Relaxed surfaces of Si3N2O3 (Cmc21)

Miller indices refer to the conventional cell with roughly a = 14.2 Å, b = 5.6 Å, c = 4.9 Å. A slab's termination, or an adsorbate's site, needn't be the most stable one. Unless it was free, the lattice is the bulk crystal's, which may come from another functional.

A (010) slab (16 N, 24 O and 24 Si atoms), relaxed in r2SCAN:
64
Lattice="4.8887 0 0 0 14.1442 0 0 0 23.9138" pbc="T T F"
O 1.568 0 6.805
N 4.274 3.81 7.113
N 4.274 10.335 7.113
O 1.406 5.745 7.16
O 1.406 8.399 7.16
Si 0.875 4.258 7.484
Si 0.875 9.886 7.484
Si 2.853 0 7.609
O 3.625 1.297 8.136
Si 1.141 7.072 8.061
O 3.625 12.847 8.136
Si 3.545 2.924 8.317
Si 3.545 11.22 8.317
N 1.874 3.385 8.534
N 1.874 10.76 8.534
O 4.519 7.072 8.623
O 2.059 7.072 9.38
N 4.297 3.237 9.891
Si 3.571 7.072 9.941
N 4.297 10.907 9.891
Si 1.089 2.895 10.015
Si 1.089 11.249 10.015
O 1.364 1.303 10.195
O 1.364 12.841 10.195
O 3.81 5.758 10.838
O 3.81 8.386 10.838
Si 1.008 0 11.07
Si 3.547 4.171 11.126
Si 3.547 9.973 11.126
N 1.863 3.799 11.275
N 1.863 10.345 11.275
O 4.337 0 11.487
O 1.893 0 12.427
N 4.307 3.799 12.639
N 4.307 10.345 12.639
Si 3.452 0 12.844
Si 1.102 4.171 12.788
Si 1.102 9.973 12.788
O 1.365 5.758 13.076
O 1.365 8.386 13.076
O 3.809 1.303 13.719
O 3.809 12.841 13.719
Si 3.533 2.895 13.899
Si 3.533 11.249 13.899
N 1.853 3.237 14.023
Si 1.127 7.072 13.973
N 1.853 10.907 14.023
O 4.504 7.072 14.534
O 2.074 7.072 15.29
N 4.318 3.385 15.379
N 4.318 10.76 15.379
Si 1.101 2.924 15.596
Si 1.101 11.22 15.596
O 1.181 1.297 15.778
O 1.181 12.847 15.778
Si 3.586 7.072 15.853
Si 0.408 0 16.304
Si 3.319 4.258 16.43
Si 3.319 9.886 16.43
N 1.83 3.81 16.801
O 3.85 5.745 16.754
O 3.85 8.399 16.754
N 1.83 10.335 16.801
O 4.012 0 17.109

A (111) slab (12 N, 18 O and 18 Si atoms), relaxed in r2SCAN with the first 18 atoms held:
48
Lattice="7.4018 0 0 -2.0865 7.3064 0 0 0 24.145" pbc="T T F"
O 4.447 0.038 10.179
N 3.573 3.854 10.413
Si 5.204 4.156 10.905
N 0.892 3.21 11.172
O 0.054 7.036 11.366
Si 2.372 3.964 11.645
O 5.224 5.631 11.577
Si 1.658 6.979 11.586
N 5.659 2.974 12.081
O 2.093 5.505 12.062
O -0.091 0.855 12.233
Si -1.299 6.814 12.22
Si -0.111 2.471 12.364
O 4.179 0.729 12.718
Si 4.459 2.279 13.104
N 2.978 3.168 13.057
O -0.869 6.422 13.732
N 0.344 2.932 13.966
N -0.562 4.782 6.843
N 4.059 4.275 7.593
Si 0.796 5.144 7.6
O 1.301 6.648 7.795
O 5.482 0.792 7.94
Si 5.583 4.75 7.933
Si 6.904 0.47 8.516
O 5.514 6.413 8.5
O 3.14 1.845 8.643
N 1.502 4.005 8.609
Si 4.029 0.534 8.671
Si 3.181 3.523 8.735
O 0.255 1.676 9.128
N 6.193 4.035 9.497
Si 0.303 3.273 9.578
Si 1.971 3.286 14.466
N 5.069 2.174 14.715
O 4.223 6.171 14.943
Si -1.595 5.958 15.135
O 2.041 4.713 15.172
Si -0.838 2.941 15.281
O -1.189 4.481 15.543
Si 3.997 1.25 15.597
N 2.45 1.913 15.566
Si 3.069 5.68 16.065
O 2.138 7.132 16.17
Si 1.031 1.221 16.255
O -0.957 6.947 16.286
N -0.263 2.089 16.575
O 3.622 5.091 17.355

A (100) slab (16 N, 24 O and 24 Si atoms), relaxed in r2SCAN with the first 32 atoms held:
64
Lattice="4.8887 0 0 0 11.1152 0 0 0 27.8642" pbc="T T F"
Si 1.09 0.811 11.071
Si 3.534 4.747 11.071
Si 1.09 6.368 11.071
Si 3.534 10.305 11.071
N 4.311 0.679 11.486
N 1.866 4.879 11.486
N 4.311 6.236 11.486
N 1.866 10.436 11.486
N 1.866 2.1 11.919
N 4.311 3.458 11.919
N 1.866 7.658 11.919
N 4.311 9.015 11.919
Si 3.534 1.968 12.335
Si 1.09 3.589 12.335
Si 3.534 7.526 12.335
Si 1.09 9.147 12.335
O 3.73 1.769 13.932
O 1.286 3.789 13.932
O 3.73 7.326 13.932
O 1.286 9.347 13.932
O 1.839 0.461 15.239
Si 3.395 0.894 15.239
Si 0.95 4.664 15.239
O 4.283 5.097 15.239
O 1.839 6.018 15.239
Si 3.395 6.451 15.239
Si 0.95 10.222 15.239
O 4.283 10.655 15.239
O 3.73 1.769 16.546
O 1.286 3.789 16.546
O 3.73 7.326 16.546
O 1.286 9.347 16.546
O 2.474 5.562 7.528
O 0.029 11.111 7.528
O 3.93 2.609 7.757
O 1.486 2.948 7.757
O 3.439 8.181 7.81
O 0.995 8.492 7.81
Si 0.363 1.667 8.077
Si 2.808 3.891 8.077
Si 2.127 7.215 8.107
Si 4.572 9.458 8.107
O 1.037 1.223 9.501
O 3.481 4.334 9.501
O 1.494 6.726 9.532
O 3.939 9.947 9.532
Si 3.58 1.956 18.143
Si 1.136 3.601 18.143
Si 3.556 7.585 18.153
Si 1.112 9.088 18.153
N 1.915 2.104 18.581
N 4.359 3.454 18.581
N 1.899 7.634 18.558
N 4.344 9.039 18.558
N 4.361 0.676 18.918
N 1.917 4.881 18.918
N 4.39 6.268 18.947
N 1.945 10.405 18.947
Si 1.109 0.694 19.011
Si 3.553 4.864 19.011
Si 1.165 6.427 19.62
Si 3.609 10.246 19.62
O 1.366 6.39 21.121
O 3.811 10.283 21.121

A (221) slab (20 N, 30 O and 30 Si atoms), relaxed in r2SCAN with the first 31 atoms held:
80
Lattice="7.5984 0 0 2.0325 11.0614 0 0 0 26.2485" pbc="T T F"
Si 1.343 2.438 10.904
Si 4.439 2.533 11.023
Si 2.722 10.561 11.231
Si 7.225 10.713 11.242
Si 6.632 7.847 11.432
O 8.784 10.701 11.685
O 8.045 7.661 12.204
O 0.848 2.634 12.433
O 3.618 10.254 12.53
N 4.874 5.366 12.556
N 5.37 8.118 12.582
N 4.757 2.513 12.722
N 6.293 10.823 12.696
O 1.185 5.196 12.818
O 2.879 7.214 13.049
Si 5.031 9.72 13.119
Si 1.343 6.76 13.19
Si 4.439 6.854 13.31
Si 8.288 3.821 13.517
Si 5.192 3.973 13.528
Si 4.599 1.107 13.718
O 6.752 3.961 13.971
O 6.013 0.921 14.491
O 8.446 6.956 14.719
O 1.586 3.514 14.816
N 4.874 9.687 14.842
N 3.338 1.377 14.868
N 4.261 4.082 14.982
N 4.757 6.834 15.008
O 8.783 9.517 15.104
O 0.847 0.474 15.335
O 2.251 9.35 7.508
Si 8.298 9.191 7.675
O 2.564 4.777 7.967
N 6.377 2.216 8.058
N 7.197 8.002 8.076
N 7.35 10.511 8.071
N 6.833 5.024 8.186
O 3.496 7.307 8.422
O 4.773 9.578 8.388
Si 5.552 1.031 8.689
Si 3.354 8.852 8.669
Si 6.281 9.303 8.83
Si 6.692 3.574 9.023
Si 2.692 5.947 8.986
Si 7.319 6.386 8.964
O 1.247 6.565 9.496
O 8.063 3.304 9.911
O 2.798 9.377 10.096
N 4.871 1.017 10.256
N 5.432 3.766 10.313
O 3.553 5.747 10.359
N 6.244 6.578 10.363
O 1.196 0.855 10.54
N 6.692 9.291 10.479
O 2.888 2.827 10.785
Si 5.049 5.363 10.806
Si 3.007 2.976 15.329
Si 6.925 0.033 15.484
Si 2.392 0.081 15.645
Si 8.194 8.16 15.775
Si 5.121 8.332 15.884
Si 4.572 5.434 16.004
O 6.698 8.29 16.258
O 6.314 2.77 16.416
N 3.152 5.704 17.021
O 6.547 0.305 17.089
N 2.831 2.967 17.095
O 5.777 5.182 17.101
Si 2.941 7.377 17.186
O 9.008 7.801 17.157
N 2.713 0.075 17.286
O 8.277 4.729 17.341
N 4.179 8.355 17.251
Si 6.845 3.998 17.372
Si 3.351 1.466 17.684
Si 6.181 1.75 17.709
Si 2.232 4.445 17.698
O 4.739 1.609 18.468
O 6.937 2.9 18.655

A (021) slab (20 N, 30 O and 30 Si atoms), relaxed in r2SCAN with the first 31 atoms held:
80
Lattice="9.0353 0 0 2.0357 8.8029 0 0 0 25.5975" pbc="T T F"
N 4.025 0.272 10.78
N 2.604 2.754 10.753
N 9.899 4.943 10.78
N 7.801 6.886 10.753
O 1.339 0.416 11.414
O 10.364 7.592 11.414
Si 2.756 1.199 11.49
Si 9.282 6.388 11.49
Si 2.068 4.097 11.692
Si 6.613 7.712 11.692
O 7.327 2.148 11.758
O 3.273 5.147 11.962
O 5.319 6.774 11.962
O 5.721 4.168 12.164
Si 4.746 5.394 12.557
Si 6.619 3.039 12.903
N 3.12 1.41 13.169
N 1.38 3.599 13.196
N 8.994 6.081 13.169
N 7.254 8.269 13.196
O 5.683 2.116 13.829
O 7.729 3.743 13.829
Si 4.601 0.911 13.906
Si 9.146 4.526 13.906
Si 1.932 2.235 14.107
Si 8.458 7.424 14.107
O 4.682 5.475 14.173
O 0.638 1.298 14.378
O 9.663 8.474 14.378
O 3.076 7.494 14.58
Si 2.101 8.72 14.973
O 6.003 3.814 6.999
O 1.936 6.739 7.032
O 4.069 8.435 7.032
O 4.322 5.928 7.402
Si 3.489 0.16 7.461
Si 10.129 5.439 7.461
Si 3.367 7.128 7.753
Si 5.288 4.712 8.009
N 1.578 3.994 8.309
N 6.824 8.165 8.309
N 3.485 1.558 8.409
N 8.768 5.759 8.409
Si 2.945 3.099 9.051
O 4.213 4.045 9.075
O 6.181 5.609 9.075
Si 7.388 6.632 9.051
O 3.063 7.511 9.31
Si 4.752 0.783 9.355
Si 9.238 4.349 9.355
O 6.06 1.653 9.501
O 8.096 3.271 9.501
O 8.451 0.735 9.719
Si 7.488 1.946 10.165
Si 2.341 8.419 10.473
Si 3.978 6.361 15.345
N 2.634 2.819 15.543
N 7.731 6.871 15.543
N 4.325 0.586 15.559
N 9.525 4.721 15.559
O 3.041 5.439 16.255
O 5.086 7.066 16.255
Si 1.956 4.228 16.379
Si 6.511 7.85 16.379
Si 3.728 1.878 16.53
Si 8.401 5.594 16.53
O 8.99 0.057 16.608
O 5.012 2.948 16.762
O 7.07 4.584 16.762
Si 6.528 3.153 16.941
O 7.458 1.983 17.368
Si 8.423 0.77 17.94
N 3.13 1.41 18.001
N 1.604 3.811 17.956
N 8.991 6.071 18.001
N 6.997 8.098 17.956
Si 1.795 2.255 18.345
Si 8.47 7.562 18.345
O 0.511 1.422 18.885
O 9.571 8.625 18.885
